Relaxed structures: Fm-3m Pt(100) on P63/mmc WB2(10-13)

13 cells of Pt(100) on 2 of WB2(10-13), with [013] along [1-210]; the film is strained by −0.9% and −3.7% in the plane and +3.5% along its normal. The learned potential PET-MAD placed the film on the substrate, for up to three pairs of terminations. DFT then relaxed up to 6 Å on each side of the interface, with the rest of the substrate held and the rest of the film rigid, and the same atoms of each slab alone.

The interface (80 B, 78 Pt and 40 W atoms), relaxed in r2SCAN+rVV10:
198
Lattice="-6.0117 0 0 -1.5029 -15.97 0 0 0 35.84" pbc="T T F"
B -6.011 -5.797 6.738
B -3.005 -5.797 6.738
B -4.508 -5.081 6.812
B -1.502 -5.081 6.812
B -4.508 -9.413 7.041
B -1.502 -9.413 7.041
W -6.01 -11.119 7.289
W -3.005 -11.119 7.289
B -4.509 -12.82 7.374
B -1.503 -12.82 7.374
B -6.013 -1.267 7.463
B -3.007 -1.267 7.463
B -6.011 -8.871 7.625
B -3.005 -8.871 7.625
W -4.509 -2.933 7.633
W -1.503 -2.933 7.633
B -4.51 -0.602 7.767
B -1.504 -0.602 7.767
W -4.506 -7.078 7.857
W -1.501 -7.078 7.857
B -6.012 -13.195 8.075
B -3.006 -13.195 8.075
W -4.508 -14.923 8.291
W -1.502 -14.923 8.291
B -4.509 -4.876 8.657
B -1.503 -4.876 8.657
B -6.013 -3.918 9.076
B -3.007 -3.918 9.076
B -6.011 -8.13 9.321
B -3.005 -8.13 9.321
B -6.013 -11.695 9.448
B -3.007 -11.695 9.448
W -4.509 -9.916 9.395
W -1.503 -9.916 9.395
B -6.012 -15.94 9.71
B -3.006 -15.94 9.71
W -6.011 -1.732 9.768
W -3.006 -1.732 9.768
B -4.508 -7.704 10.111
B -1.502 -7.704 10.111
W -6.011 -5.891 10.121
W -3.005 -5.891 10.121
B -4.509 -15.489 10.482
B -1.503 -15.489 10.482
W -6.012 -13.667 10.498
W -3.006 -13.667 10.498
B -4.51 -11.878 10.481
B -1.504 -11.878 10.481
B -6.011 -3.671 10.879
B -3.006 -3.671 10.879
B -4.51 -2.673 11.283
B -1.504 -2.673 11.283
B -4.509 -6.857 11.635
B -1.503 -6.857 11.635
B -4.509 -10.458 11.664
B -1.503 -10.458 11.664
W -6.012 -8.671 11.657
W -3.006 -8.671 11.657
B -4.509 -14.63 12.013
B -1.503 -14.63 12.013
W -4.509 -0.473 12.035
W -1.503 -0.473 12.035
B -6.012 -6.418 12.402
B -3.008 -6.42 12.404
W -4.505 -4.617 12.388
W -1.508 -4.614 12.389
B -6.007 -10.597 12.737
B -3.003 -10.598 12.742
B -6.009 -14.21 12.773
B -3.006 -14.212 12.77
W -4.501 -12.381 12.754
W -1.496 -12.386 12.75
B -4.512 -2.401 13.132
B -1.507 -2.406 13.131
B -6.019 -1.427 13.572
B -3.009 -1.42 13.576
B -6.002 -9.186 13.912
B -3.007 -9.187 13.917
W -4.517 -7.375 13.94
W -1.505 -7.38 13.916
B -6.01 -5.567 13.94
B -3.012 -5.57 13.948
W -4.512 -15.172 14.345
W -1.5 -15.166 14.336
B -5.996 -13.354 14.289
B -2.99 -13.355 14.284
B -4.513 -5.128 14.713
B -1.503 -5.139 14.696
W -6.011 -3.349 14.673
W -3.007 -3.345 14.656
B -1.498 -9.342 14.943
W -5.989 -11.133 14.969
W -2.979 -11.134 14.975
B -4.499 -9.338 14.971
B -4.479 -12.92 15.065
B -1.485 -12.942 15.078
B -6.037 -1.157 15.405
B -3.018 -1.127 15.427
B -4.544 -0.186 15.865
B -1.512 -0.192 15.89
B -4.536 -7.914 16.188
B -1.502 -7.946 16.166
W -6.04 -6.124 16.188
W -3.002 -6.144 16.171
B -1.495 -4.364 16.317
B -4.517 -4.389 16.392
W -3.015 -13.856 16.549
W -5.953 -13.831 16.556
B -4.438 -12.077 16.61
B -1.466 -12.113 16.618
W -4.514 -2.157 16.834
W -1.569 -2.182 16.876
B -3.006 -3.947 17.018
W -1.438 -9.892 17.13
B -3.008 -8.156 17.083
B -6.025 -3.929 17.115
W -4.484 -9.857 17.214
B -6.041 -8.136 17.174
B -5.952 -11.672 17.342
B -2.954 -11.662 17.468
Pt -6.345 -15.765 18.147
Pt -2.841 -15.923 18.189
Pt -4.79 -5.367 18.625
Pt -1.606 -13.053 18.747
Pt -1.241 -6.499 18.725
Pt -4.445 -13.991 18.88
Pt -3.623 -7.788 19.037
Pt -2.404 -4.126 19.023
Pt -5.981 -2.797 18.973
Pt -3.284 -1.634 19.078
Pt -6.152 -8.911 19.187
Pt -5.334 -11.515 19.305
Pt -2.804 -10.441 19.253
Pt -2.164 -14.712 20.746
Pt -5.414 -1.013 20.912
Pt -4.542 -15.782 21.017
Pt -5.536 -7.1 21.046
Pt -3.089 -5.937 20.952
Pt -0.635 -4.724 21.008
Pt -5.873 -13.421 21.096
Pt -3.342 -12.306 21.107
Pt -1.965 -8.404 21.128
Pt -4.257 -3.483 21.054
Pt -1.76 -2.276 21.117
Pt -6.995 -10.918 21.233
Pt -4.463 -9.644 21.225
Pt -6.377 -15.22 23.05
Pt -1.222 -0.442 23.043
Pt -3.952 -14.033 23.076
Pt -1.554 -12.807 23.121
Pt -5.105 -11.554 23.126
Pt -6.235 -9.016 23.148
Pt -3.781 -7.769 23.096
Pt -1.348 -6.55 23.08
Pt -4.92 -5.334 23.07
Pt -2.497 -4.129 23.082
Pt -6.066 -2.891 23.1
Pt -3.655 -1.653 23.078
Pt -2.676 -10.289 23.159
Pt -4.556 -15.809 25.122
Pt -2.128 -14.58 25.122
Pt -5.712 -13.352 25.122
Pt -3.284 -12.123 25.122
Pt -6.868 -10.895 25.122
Pt -4.441 -9.666 25.122
Pt -2.013 -8.438 25.122
Pt -5.597 -7.209 25.122
Pt -3.169 -5.981 25.122
Pt -0.741 -4.753 25.122
Pt -4.325 -3.524 25.122
Pt -1.897 -2.296 25.122
Pt -5.481 -1.067 25.122
Pt -6.349 -15.198 27.153
Pt -3.921 -13.969 27.153
Pt -1.494 -12.741 27.153
Pt -5.078 -11.512 27.153
Pt -2.65 -10.284 27.153
Pt -6.234 -9.055 27.153
Pt -3.806 -7.827 27.153
Pt -1.378 -6.598 27.153
Pt -4.962 -5.37 27.153
Pt -2.534 -4.141 27.153
Pt -6.118 -2.913 27.153
Pt -3.69 -1.684 27.153
Pt -1.262 -0.456 27.153
Pt -4.559 -15.812 29.134
Pt -2.131 -14.584 29.134
Pt -5.715 -13.355 29.134
Pt -3.287 -12.127 29.134
Pt -6.871 -10.898 29.134
Pt -4.443 -9.67 29.134
Pt -2.015 -8.441 29.134
Pt -5.599 -7.213 29.134
Pt -3.172 -5.985 29.134
Pt -0.744 -4.756 29.134
Pt -4.328 -3.528 29.134
Pt -1.9 -2.299 29.134
Pt -5.484 -1.071 29.134

The slab of P63/mmc WB2(10-13) alone (80 B and 40 W atoms), relaxed in r2SCAN+rVV10:
120
Lattice="-6.0117 0 0 -1.5029 -15.97 0 0 0 24" pbc="T T F"
B -6.011 -5.797 6.689
B -3.005 -5.797 6.689
B -4.508 -5.081 6.763
B -1.502 -5.081 6.763
B -4.508 -9.413 6.992
B -1.502 -9.413 6.992
W -6.01 -11.119 7.24
W -3.005 -11.119 7.24
B -4.509 -12.82 7.325
B -1.503 -12.82 7.325
B -6.013 -1.267 7.414
B -3.007 -1.267 7.414
B -6.011 -8.871 7.576
B -3.005 -8.871 7.576
W -4.509 -2.933 7.584
W -1.503 -2.933 7.584
B -4.51 -0.602 7.718
B -1.504 -0.602 7.718
W -4.506 -7.078 7.808
W -1.501 -7.078 7.808
B -6.012 -13.195 8.027
B -3.006 -13.195 8.027
W -4.508 -14.923 8.242
W -1.502 -14.923 8.242
B -4.509 -4.876 8.608
B -1.503 -4.876 8.608
B -6.013 -3.918 9.027
B -3.007 -3.918 9.027
W -4.509 -9.916 9.346
W -1.503 -9.916 9.346
B -6.011 -8.13 9.273
B -3.005 -8.13 9.273
B -6.013 -11.695 9.399
B -3.007 -11.695 9.399
B -6.012 -15.94 9.661
B -3.006 -15.94 9.661
W -6.011 -1.732 9.719
W -3.006 -1.732 9.719
B -4.508 -7.704 10.062
B -1.502 -7.704 10.062
W -6.011 -5.891 10.072
W -3.005 -5.891 10.072
B -4.509 -15.489 10.433
B -1.503 -15.489 10.433
W -6.012 -13.667 10.449
W -3.006 -13.667 10.449
B -4.51 -11.878 10.432
B -1.504 -11.878 10.432
B -6.011 -3.671 10.83
B -3.006 -3.671 10.83
B -4.51 -2.673 11.234
B -1.504 -2.673 11.234
B -4.509 -10.458 11.616
B -1.503 -10.458 11.616
W -6.012 -8.671 11.608
W -3.006 -8.671 11.608
B -4.509 -6.857 11.586
B -1.503 -6.857 11.586
B -4.509 -14.63 11.964
B -1.503 -14.63 11.964
W -4.509 -0.473 11.986
W -1.503 -0.473 11.986
W -4.509 -4.617 12.331
W -1.504 -4.617 12.331
B -6.011 -6.416 12.358
B -3.005 -6.416 12.358
B -6.012 -14.195 12.72
B -3.006 -14.195 12.72
W -4.508 -12.383 12.72
W -1.502 -12.383 12.72
B -6.012 -10.589 12.702
B -3.006 -10.589 12.702
B -4.509 -2.389 13.084
B -1.504 -2.389 13.084
B -6.011 -1.404 13.51
B -3.006 -1.404 13.51
B -6.011 -9.185 13.886
B -3.005 -9.185 13.886
W -4.508 -7.388 13.863
W -1.502 -7.388 13.863
B -6.012 -5.564 13.913
B -3.006 -5.564 13.913
W -4.507 -15.159 14.243
W -1.501 -15.159 14.243
B -6.011 -13.344 14.242
B -3.005 -13.344 14.242
W -6.014 -3.332 14.619
W -3.008 -3.332 14.619
B -4.509 -5.104 14.655
B -1.503 -5.104 14.655
W -6.011 -11.143 14.941
W -3.006 -11.143 14.941
B -4.508 -9.338 14.954
B -1.502 -9.338 14.954
B -4.508 -12.889 15.071
B -1.502 -12.889 15.071
B -6.01 -1.081 15.393
B -3.005 -1.081 15.393
B -4.507 -0.139 15.803
B -1.501 -0.139 15.803
W -6.011 -6.109 16.085
W -3.005 -6.109 16.085
B -4.508 -7.862 16.254
B -1.502 -7.862 16.254
W -6.011 -13.792 16.41
W -3.005 -13.792 16.41
B -4.508 -4.522 16.727
B -1.502 -4.522 16.73
W -4.507 -2.189 16.676
W -1.501 -2.19 16.676
B -6.011 -3.868 16.98
B -3.005 -3.868 16.98
B -4.507 -12.259 17.071
B -1.502 -12.259 17.072
W -4.508 -9.906 17.102
W -1.502 -9.906 17.102
B -6.011 -8.183 17.064
B -3.005 -8.183 17.064
B -6.01 -11.595 17.343
B -3.004 -11.595 17.343

The strained slab of Fm-3m Pt(100) alone (78 Pt atoms), relaxed in r2SCAN+rVV10:
78
Lattice="-6.0117 0 0 -1.5029 -15.97 0 0 0 24" pbc="T T F"
Pt -6.325 -15.214 6.984
Pt -3.898 -13.985 6.984
Pt -1.47 -12.758 6.984
Pt -5.054 -11.528 6.984
Pt -2.626 -10.3 6.984
Pt -6.21 -9.071 6.984
Pt -3.782 -7.844 6.984
Pt -1.354 -6.614 6.984
Pt -4.938 -5.386 6.984
Pt -2.51 -4.158 6.984
Pt -6.094 -2.929 6.984
Pt -3.666 -1.701 6.984
Pt -1.239 -0.472 6.984
Pt -4.533 -15.828 8.963
Pt -2.105 -14.599 8.963
Pt -5.689 -13.371 8.963
Pt -3.261 -12.143 8.963
Pt -6.845 -10.914 8.963
Pt -4.418 -9.686 8.963
Pt -1.99 -8.457 8.963
Pt -5.574 -7.229 8.963
Pt -3.146 -6 8.963
Pt -0.718 -4.772 8.963
Pt -4.302 -3.543 8.963
Pt -1.874 -2.315 8.963
Pt -5.458 -1.086 8.963
Pt -6.325 -15.213 10.98
Pt -3.897 -13.984 10.98
Pt -1.469 -12.756 10.98
Pt -5.053 -11.527 10.98
Pt -2.625 -10.299 10.98
Pt -6.209 -9.071 10.98
Pt -3.781 -7.842 10.98
Pt -1.354 -6.614 10.98
Pt -4.938 -5.385 10.98
Pt -2.51 -4.157 10.98
Pt -6.094 -2.928 10.98
Pt -3.666 -1.7 10.98
Pt -1.238 -0.471 10.98
Pt -4.532 -15.827 13.01
Pt -2.104 -14.599 13.01
Pt -5.688 -13.37 13.01
Pt -3.261 -12.142 13.01
Pt -6.845 -10.913 13.01
Pt -4.417 -9.685 13.01
Pt -1.989 -8.456 13.01
Pt -5.573 -7.228 13.01
Pt -3.145 -5.999 13.01
Pt -0.717 -4.771 13.01
Pt -4.301 -3.542 13.01
Pt -1.873 -2.314 13.01
Pt -5.457 -1.085 13.01
Pt -6.325 -15.216 15.041
Pt -3.897 -13.987 15.041
Pt -1.47 -12.759 15.041
Pt -5.054 -11.53 15.041
Pt -2.626 -10.302 15.041
Pt -6.21 -9.074 15.041
Pt -3.782 -7.845 15.041
Pt -1.354 -6.617 15.041
Pt -4.938 -5.388 15.041
Pt -2.51 -4.16 15.041
Pt -6.094 -2.931 15.041
Pt -3.666 -1.703 15.041
Pt -1.238 -0.474 15.041
Pt -4.535 -15.831 17.022
Pt -2.107 -14.602 17.022
Pt -5.691 -13.374 17.022
Pt -3.263 -12.145 17.022
Pt -6.847 -10.917 17.022
Pt -4.419 -9.688 17.022
Pt -1.992 -8.46 17.022
Pt -5.575 -7.231 17.022
Pt -3.148 -6.003 17.022
Pt -0.72 -4.774 17.022
Pt -4.304 -3.546 17.022
Pt -1.876 -2.317 17.022
Pt -5.46 -1.089 17.022

The interface (80 B, 78 Pt and 40 W atoms), relaxed in r2SCAN+rVV10:
198
Lattice="-6.0117 0 0 -1.5029 -15.97 0 0 0 35.84" pbc="T T F"
B -4.508 -9.386 6.842
B -1.503 -9.386 6.842
B -4.516 -5.115 6.797
B -1.511 -5.115 6.797
W -6.01 -11.106 7.098
W -3.004 -11.106 7.098
B -4.509 -12.807 7.178
B -1.503 -12.807 7.178
B -6.013 -1.281 7.263
B -3.007 -1.281 7.263
B -6.012 -8.812 7.373
B -3.006 -8.812 7.373
W -4.508 -2.994 7.402
W -1.502 -2.994 7.402
B -4.51 -0.626 7.582
B -1.504 -0.626 7.582
W -4.508 -7.069 7.703
W -1.502 -7.069 7.703
B -6.012 -13.191 7.876
B -3.006 -13.191 7.876
W -4.508 -14.928 8.09
W -1.502 -14.928 8.09
B -4.508 -4.896 8.521
B -1.502 -4.896 8.521
B -6.013 -3.918 8.886
B -3.007 -3.918 8.886
B -6.011 -8.115 9.112
B -3.006 -8.115 9.112
W -4.508 -9.911 9.199
W -1.502 -9.911 9.199
B -6.012 -11.687 9.257
B -3.006 -11.687 9.257
B -6.012 -15.943 9.511
B -3.006 -15.943 9.511
W -6.011 -1.734 9.573
W -3.005 -1.734 9.573
B -4.508 -7.709 9.919
B -1.502 -7.709 9.919
W -6.011 -5.892 9.945
W -3.006 -5.892 9.945
B -4.509 -15.489 10.284
B -1.503 -15.489 10.284
W -6.012 -13.666 10.303
W -3.006 -13.666 10.303
B -4.51 -11.871 10.287
B -1.504 -11.871 10.287
B -6.011 -3.665 10.691
B -3.006 -3.665 10.691
B -4.51 -2.67 11.091
B -1.504 -2.67 11.091
B -4.509 -6.868 11.449
B -1.503 -6.868 11.449
B -4.509 -10.454 11.476
B -1.503 -10.454 11.476
W -6.011 -8.669 11.467
W -3.005 -8.669 11.467
B -4.509 -14.63 11.819
B -1.503 -14.63 11.819
W -4.509 -0.473 11.842
W -1.503 -0.473 11.842
B -6.012 -6.432 12.198
B -3.006 -6.432 12.198
W -4.509 -4.619 12.176
W -1.503 -4.619 12.176
W -4.503 -12.382 12.549
B -6.007 -14.213 12.577
B -3.003 -14.214 12.578
W -1.496 -12.38 12.556
B -6.01 -10.598 12.557
B -3.003 -10.597 12.554
B -4.504 -2.401 12.938
B -1.503 -2.395 12.939
B -6.008 -1.415 13.376
B -3.001 -1.415 13.396
B -6.018 -9.194 13.732
B -3.013 -9.197 13.73
W -4.522 -7.401 13.725
W -1.517 -7.39 13.732
B -6.024 -5.579 13.737
B -3.01 -5.576 13.734
W -1.489 -15.159 14.145
B -5.998 -13.337 14.076
B -2.993 -13.347 14.074
W -4.499 -15.164 14.163
W -6.016 -3.345 14.449
B -4.518 -5.143 14.476
B -1.513 -5.142 14.504
W -2.995 -3.342 14.491
B -4.493 -12.893 14.847
W -6.005 -11.125 14.811
W -2.997 -11.14 14.797
B -4.513 -9.351 14.785
B -1.505 -9.341 14.78
B -1.482 -12.912 14.868
B -5.996 -1.141 15.217
B -2.99 -1.156 15.26
B -4.492 -0.166 15.683
B -1.472 -0.197 15.697
W -3.071 -6.153 15.949
B -4.538 -7.954 15.994
B -1.543 -7.927 15.981
W -6.007 -6.147 15.969
B -4.507 -4.354 16.068
B -1.51 -4.4 16.155
W -3 -13.861 16.322
W -5.976 -13.831 16.328
B -4.497 -12.107 16.445
B -1.482 -12.097 16.431
W -4.572 -2.177 16.694
W -1.434 -2.197 16.692
B -5.994 -3.972 16.817
B -6.039 -8.159 16.913
B -3.047 -8.162 16.925
B -3.032 -3.958 16.874
W -1.537 -9.854 17.043
W -4.487 -9.901 17.051
B -2.98 -11.73 17.196
B -6.022 -11.643 17.263
B -5.967 -15.721 17.429
B -2.806 -15.824 17.455
Pt -1.866 -5.334 18.299
Pt -1.45 -14.518 18.5
Pt -4.313 -14.981 18.566
Pt -4.471 -6.084 18.633
Pt -0.718 -7.607 18.794
Pt -3.154 -3.071 18.795
Pt -5.838 -3.641 18.862
Pt -5.256 -12.608 18.967
Pt -3.349 -8.462 18.974
Pt -2.829 -11.121 19.129
Pt -1.262 -1.246 19.08
Pt -4.66 -0.935 19.054
Pt -6.097 -10.142 19.191
Pt -6.543 -5.715 20.74
Pt -5.675 -14.403 20.937
Pt -3.256 -13.188 20.891
Pt -2.048 -15.537 21.041
Pt -5.336 -8.179 21.011
Pt -2.949 -6.824 20.981
Pt -4.183 -4.469 20.963
Pt -6.887 -11.96 21.066
Pt -1.87 -9.358 21.117
Pt -1.758 -3.329 21.075
Pt -2.96 -0.858 21.13
Pt -4.386 -10.706 21.213
Pt -5.43 -2.094 21.241
Pt -3.832 -14.93 23.049
Pt -1.231 -7.533 23.04
Pt -4.841 -6.341 23
Pt -2.417 -5.143 23.033
Pt -1.428 -13.738 23.052
Pt -5.015 -12.542 23.082
Pt -2.556 -11.302 23.094
Pt -6.15 -10.027 23.124
Pt -3.681 -8.783 23.088
Pt -6.032 -3.964 23.1
Pt -3.597 -2.712 23.111
Pt -1.186 -1.431 23.139
Pt -4.742 -0.186 23.098
Pt -2.037 -15.575 25.106
Pt -5.62 -14.347 25.106
Pt -3.193 -13.118 25.106
Pt -6.777 -11.89 25.106
Pt -4.349 -10.662 25.106
Pt -1.921 -9.433 25.106
Pt -5.505 -8.204 25.106
Pt -3.077 -6.976 25.106
Pt -0.649 -5.748 25.106
Pt -4.233 -4.519 25.106
Pt -1.805 -3.291 25.106
Pt -5.389 -2.062 25.106
Pt -2.962 -0.834 25.106
Pt -3.83 -14.964 27.136
Pt -1.402 -13.736 27.136
Pt -4.986 -12.507 27.136
Pt -2.558 -11.279 27.136
Pt -6.142 -10.05 27.136
Pt -3.714 -8.822 27.136
Pt -1.286 -7.593 27.136
Pt -4.87 -6.365 27.136
Pt -2.442 -5.136 27.136
Pt -6.026 -3.908 27.136
Pt -3.598 -2.68 27.136
Pt -1.171 -1.451 27.136
Pt -4.755 -0.223 27.136
Pt -2.039 -15.579 29.118
Pt -5.623 -14.35 29.118
Pt -3.195 -13.122 29.118
Pt -6.779 -11.893 29.118
Pt -4.351 -10.665 29.118
Pt -1.924 -9.437 29.118
Pt -5.508 -8.208 29.118
Pt -3.08 -6.98 29.118
Pt -0.652 -5.751 29.118
Pt -4.236 -4.523 29.118
Pt -1.808 -3.294 29.118
Pt -5.392 -2.066 29.118
Pt -2.964 -0.837 29.118

The slab of P63/mmc WB2(10-13) alone (80 B and 40 W atoms), relaxed in r2SCAN+rVV10:
120
Lattice="-6.0117 0 0 -1.5029 -15.97 0 0 0 24" pbc="T T F"
B -4.508 -9.386 6.811
B -1.503 -9.386 6.811
B -4.516 -5.115 6.766
B -1.511 -5.115 6.766
B -4.509 -12.807 7.147
B -1.503 -12.807 7.147
W -6.01 -11.106 7.067
W -3.004 -11.106 7.067
B -6.013 -1.281 7.233
B -3.007 -1.281 7.233
B -6.012 -8.812 7.343
B -3.006 -8.812 7.343
W -4.508 -2.994 7.371
W -1.502 -2.994 7.371
B -4.51 -0.626 7.551
B -1.504 -0.626 7.551
W -4.508 -7.069 7.672
W -1.502 -7.069 7.672
B -6.012 -13.191 7.845
B -3.006 -13.191 7.845
W -4.508 -14.928 8.059
W -1.502 -14.928 8.059
B -4.508 -4.896 8.49
B -1.502 -4.896 8.49
B -6.013 -3.918 8.855
B -3.007 -3.918 8.855
B -6.011 -8.115 9.081
B -3.006 -8.115 9.081
B -6.012 -11.687 9.226
B -3.006 -11.687 9.226
W -4.508 -9.911 9.168
W -1.502 -9.911 9.168
B -6.012 -15.943 9.48
B -3.006 -15.943 9.48
W -6.011 -1.734 9.542
W -3.005 -1.734 9.542
B -4.508 -7.709 9.889
B -1.502 -7.709 9.889
W -6.011 -5.892 9.915
W -3.006 -5.892 9.915
B -4.509 -15.489 10.253
B -1.503 -15.489 10.253
W -6.012 -13.666 10.272
W -3.006 -13.666 10.272
B -4.51 -11.871 10.257
B -1.504 -11.871 10.257
B -6.011 -3.665 10.66
B -3.006 -3.665 10.66
B -4.51 -2.67 11.06
B -1.504 -2.67 11.06
B -4.509 -10.454 11.445
B -1.503 -10.454 11.445
W -6.011 -8.669 11.436
W -3.005 -8.669 11.436
B -4.509 -6.868 11.418
B -1.503 -6.868 11.418
B -4.509 -14.63 11.789
B -1.503 -14.63 11.789
W -4.509 -0.473 11.811
W -1.503 -0.473 11.811
W -4.509 -4.619 12.145
W -1.503 -4.619 12.145
B -6.012 -6.432 12.167
B -3.006 -6.432 12.167
B -6.013 -14.177 12.529
B -3.007 -14.188 12.544
W -4.501 -12.377 12.542
W -1.505 -12.374 12.54
B -6.01 -10.588 12.535
B -3.004 -10.592 12.535
B -4.508 -2.403 12.897
B -1.508 -2.401 12.902
B -6.008 -1.422 13.303
B -3.014 -1.417 13.329
B -6.011 -9.187 13.717
B -2.999 -9.191 13.718
W -4.503 -7.394 13.692
W -1.502 -7.399 13.687
B -6.007 -5.578 13.731
B -3.005 -5.569 13.729
W -1.51 -15.164 14.049
W -4.516 -15.168 14.055
B -6.007 -13.341 14.067
B -3 -13.35 14.084
W -6 -3.344 14.442
B -4.504 -5.101 14.46
B -1.498 -5.106 14.476
W -3.009 -3.334 14.455
W -3.01 -11.159 14.79
W -5.995 -11.141 14.783
B -4.506 -9.329 14.79
B -1.494 -9.344 14.793
B -4.498 -12.927 14.901
B -1.491 -12.875 14.875
B -6.023 -1.168 15.08
B -3.036 -1.142 15.171
B -1.558 -0.157 15.49
B -4.494 -0.15 15.577
W -5.991 -6.083 15.918
W -3.012 -6.082 15.919
B -4.503 -7.846 16.088
B -1.494 -7.837 16.103
W -6.054 -13.81 16.235
W -2.922 -13.935 16.33
B -1.502 -4.408 16.315
W -4.527 -2.195 16.541
B -7.452 -15.929 16.559
W -1.478 -2.04 16.613
B -4.483 -12.226 16.674
B -4.497 -4.551 16.789
B -6 -3.855 16.785
B -3.006 -3.827 16.791
W -4.495 -9.9 16.929
W -1.49 -9.917 16.936
B -6.002 -8.182 16.897
B -2.999 -8.181 16.891
B -1.495 -12.274 17.047
B -5.991 -11.608 17.157
B -2.999 -11.61 17.186
B -3.09 -15.883 17.26
